Relaxed surfaces of Lu4Al2O9 (P21/c)

Miller indices refer to the conventional cell with roughly a = 7.2 Å, b = 10.3 Å, c = 11.1 Å, beta = 108.1°. A slab's termination, or an adsorbate's site, needn't be the most stable one. Unless it was free, the lattice is the bulk crystal's, which may come from another functional.

A (11-1) slab (16 Al, 32 Lu and 72 O atoms), relaxed in r2SCAN with the first 48 atoms held:
120
Lattice="11.1539 0 0 2.4339 12.2928 0 0 0 26.9103" pbc="T T F"
Lu 11.928 9.684 11.291
O 2.426 5.673 11.444
Lu 9.844 3.82 11.462
O 11.564 2.442 11.65
O 7.204 8.71 11.57
O 5.138 5.698 11.757
O 12.15 11.83 11.837
Lu 8.901 7.272 11.914
Al 8.426 0.702 12.102
Al 6.669 5.009 12.243
O 10.666 5.982 12.289
Lu 8.128 10.609 12.331
O 6.524 12.207 12.307
Lu 5.134 1.801 12.434
O 9.976 9.242 12.362
O 6.802 0.191 12.454
O 3.182 2.959 12.452
Al 4.993 11.488 12.748
Lu 5.484 7.993 12.761
O 1.196 0.223 13.137
O 7.161 6.437 13.138
O 6.231 3.622 13.199
Lu 3.534 5.045 13.215
O 13.025 9.667 13.266
O 5.431 10.062 13.644
Lu 1.334 2.391 13.696
O 9.791 3.813 13.711
O 8.86 0.999 13.772
O 3.672 7.213 13.773
Lu 12.972 11.736 14.149
Al 2.309 8.24 14.162
O 1.686 4.476 14.459
Lu 10.888 5.635 14.476
O 9.22 7.245 14.456
O 8.48 10.486 14.549
O 5.356 1.454 14.622
O 11.932 7.522 14.603
Lu 10.328 9.119 14.579
Al 9.353 2.427 14.668
Al 7.596 6.733 14.808
Lu 7.121 0.164 14.996
O 6.306 7.898 15.074
O 10.884 1.738 15.153
O 4.458 4.993 15.26
O 11.252 11.019 15.34
Lu 6.178 3.616 15.449
O 2.442 1.763 15.466
Lu 6.528 10.045 15.62
O 10.042 5.959 7.843
O 8.75 9.325 8.017
O 1.161 3.667 8.11
O 10.132 12.2 8.137
Lu 12.18 11.328 8.334
Al 10.869 4.499 8.441
O 6.725 3.504 8.621
Lu 10.304 7.895 8.662
Al 9.296 10.798 8.838
O 9.389 3.649 8.943
Lu 7.944 5.395 8.947
Lu 8.243 1.903 9.047
O 6.16 6.721 9.003
O 5.471 10.197 8.974
O 10.156 0.774 9.162
Al 5.208 3.116 9.272
O 3.931 4.218 9.356
Lu 7.04 8.73 9.361
O 10.844 10.086 9.425
O 2.418 10.296 9.598
O 2.162 1.237 9.755
O 8.759 7.3 9.825
Lu 1.986 3.357 10.033
Lu 4.269 6.287 10.001
Al 4.083 9.845 10.003
Lu 6.143 12.141 9.99
O 8.054 10.949 10.065
O 5.123 1.658 10.156
O 11.336 4.835 10.152
O 11.77 7.701 10.303
Lu 0.43 0.496 10.806
O 4.307 8.309 10.81
O 8.441 2.107 11.117
O 7.992 5.034 11.094
Al 11.956 6.161 11.102
O 4.434 11.152 11.126
Al 4.066 1.274 15.808
O 8.029 2.402 15.816
O 7.581 5.329 15.794
O 2.868 8.577 15.784
Lu 4.438 6.94 16.105
O 2.995 11.42 16.101
O 6.685 12.027 16.608
O 4.686 2.6 16.758
O 10.899 5.778 16.755
O 10.402 8.779 16.845
Lu 0.599 1.148 16.909
Lu 2.881 4.079 16.877
Lu 12.313 7.588 16.921
Al 3.219 9.884 16.907
O 7.263 0.136 17.085
O 2.705 6.198 17.155
O 4.884 9.433 17.312
O 7.612 9.642 17.485
Lu 11.415 10.999 17.549
O 0.937 3.217 17.554
Al 10.814 4.32 17.638
O 5.866 6.661 17.748
O 9.862 0.714 17.908
Lu 7.778 5.533 17.863
O 12.985 9.531 17.937
Lu 8.077 2.041 17.963
O 6.633 3.786 17.967
Al 9.16 8.931 18.072
Lu 8.152 11.833 18.248
O 9.297 3.932 18.29
Al 5.152 2.937 18.469
Lu 6.276 8.4 18.576
O 3.707 3.769 18.801
O 8.324 7.528 18.773
O 9.706 10.403 18.893
O 5.98 1.477 19.068
